Relaxed surfaces of HfPb2O4 (R-3m)

Miller indices refer to the conventional cell with roughly a = 3.6 Å, c = 28.6 Å. A slab's termination, or an adsorbate's site, needn't be the most stable one. Unless it was free, the lattice is the bulk crystal's, which may come from another functional.

A (11-20) slab (6 Hf, 24 O and 12 Pb atoms), relaxed in r2SCAN with the first 14 atoms held:
42
Lattice="6.5219 0 0 2.174 9.6148 0 0 0 24.4135" pbc="T T F"
Hf 0 0 11.265
O 2.174 0.648 11.265
O 6.522 2.161 11.265
Pb 2.174 2.905 11.265
Pb 6.522 6.71 11.265
O 2.174 7.454 11.265
O 6.522 8.967 11.265
Hf 3.261 0 13.148
O 5.435 0.648 13.148
O 3.261 2.161 13.148
Pb 5.435 2.905 13.148
Pb 3.261 6.71 13.148
O 5.435 7.454 13.148
O 3.261 8.967 13.148
Pb 2.642 1.839 6.765
Pb 6.054 7.776 6.765
O 4.641 0.188 6.947
O 4.054 9.427 6.947
O 6.904 2.035 7.631
O 1.792 7.58 7.631
Hf 0 0 7.764
O 3.136 1.963 9.022
O 5.56 7.652 9.022
Pb 5.499 2.836 9.089
Pb 3.196 6.779 9.089
O 5.397 0.581 9.499
O 3.299 9.034 9.499
Hf 3.261 0 9.618
Hf 0 0 14.796
O 2.136 0.581 14.914
O 6.56 9.034 14.914
Pb 2.238 2.836 15.324
Pb 6.457 6.779 15.324
O 6.397 1.963 15.392
O 2.299 7.652 15.392
Hf 3.261 0 16.65
O 3.643 2.035 16.783
O 5.053 7.58 16.783
O 1.381 0.188 17.466
O 7.315 9.427 17.466
Pb 5.903 1.839 17.648
Pb 2.793 7.776 17.648

A (11-23) slab (6 Hf, 24 O and 12 Pb atoms), relaxed in r2SCAN with the first 14 atoms held:
42
Lattice="6.5219 0 0 -1.087 9.7974 0 0 0 25.3546" pbc="T T F"
Pb 0 5.861 11.195
O 2.174 6.591 11.338
O 0 8.077 11.629
Hf 2.174 8.712 11.754
O 4.348 9.348 11.878
O 3.261 1.035 12.169
Pb 5.435 1.766 12.312
Pb 3.261 5.499 13.043
O 5.435 6.23 13.186
O 3.261 7.715 13.477
Hf 5.435 8.35 13.601
O 1.087 8.986 13.726
O 0 0.673 14.016
Pb 2.174 1.404 14.159
Pb -0.554 7.525 7.135
O 3.529 9.564 7.185
Pb 5.56 1.624 7.745
O 1.566 7.428 7.855
O -0.211 9.503 8.019
Hf 1.946 9.421 8.357
O 3.321 1.69 8.592
Pb 3.084 6.36 9.124
O 5.398 7.111 9.309
O 3.205 8.579 9.806
O 6.232 1.328 9.999
Hf 5.471 9.059 10.104
Pb 2.087 2.183 10.299
O 0.972 9.725 10.26
Pb 0.087 5.082 15.056
O 0.115 7.337 15.094
Hf 2.138 8.003 15.25
O 2.464 5.937 15.356
O 4.404 8.483 15.548
O 3.298 0.154 16.045
Pb 5.612 0.905 16.23
O 5.375 5.575 16.763
Hf 5.663 7.642 16.998
O 1.298 7.559 17.336
O -0.479 9.634 17.5
Pb 3.136 5.641 17.609
O 4.08 7.498 18.17
Pb 1.64 9.538 18.219

A (0001) slab (2 Hf, 8 O and 4 Pb atoms), relaxed in r2SCAN:
14
Lattice="3.7654 0 0 -1.8827 3.2609 0 0 0 30.4252" pbc="T T F"
Pb 0 0 7.501
O 0 2.174 8.244
O 0 0 9.756
Hf 0 2.174 10.404
O 1.883 1.087 11.051
O 0 2.174 12.565
Pb 1.883 1.087 13.309
Pb 0 2.174 17.117
O 1.883 1.087 17.861
O 0 2.174 19.374
Hf 1.883 1.087 20.021
O 0 0 20.67
O 1.883 1.087 22.181
Pb 0 0 22.924

A (11-26) slab (6 Hf, 24 O and 12 Pb atoms), relaxed in r2SCAN with the first 18 atoms held:
42
Lattice="6.5219 0 0 2.174 10.3259 0 0 0 25.8841" pbc="T T F"
Pb 6.522 4.875 11.006
O 5.435 10.278 11.1
O 2.174 5.568 11.278
Pb 5.435 0.646 11.372
O 6.522 6.977 11.829
Hf 2.174 7.58 12.066
O 4.348 8.183 12.302
Pb 3.261 4.188 12.759
O 2.174 9.592 12.854
O 5.435 4.881 13.031
Pb 4.348 10.285 13.125
O 3.261 6.29 13.582
Hf 5.435 6.893 13.819
O 7.609 7.496 14.055
Pb 6.522 3.501 14.512
O 5.435 8.905 14.607
O 2.174 4.194 14.784
Pb 7.609 9.598 14.878
Pb 6.497 7.571 7.207
O 7.377 9.466 7.766
O 2.121 7.106 7.915
O 4.528 9.152 8.652
Hf 2.37 8.964 8.905
Pb 3.343 5.697 9.031
Pb 2.595 0.94 9.105
O 5.688 6.587 9.246
O 0.507 0.56 9.713
O 3.328 7.586 10.265
Hf 5.382 8.201 10.495
O 7.586 8.8 10.526
O 6.545 5.673 15.358
Hf 2.227 6.272 15.389
O 4.281 6.887 15.619
O 4.927 3.587 16.171
O 1.921 7.885 16.638
Pb 2.84 3.207 16.779
Pb 4.266 8.776 16.854
Hf 5.239 5.509 16.98
O 3.081 5.321 17.232
O 5.488 7.367 17.969
O 6.754 5.007 18.118
Pb 7.634 6.902 18.677
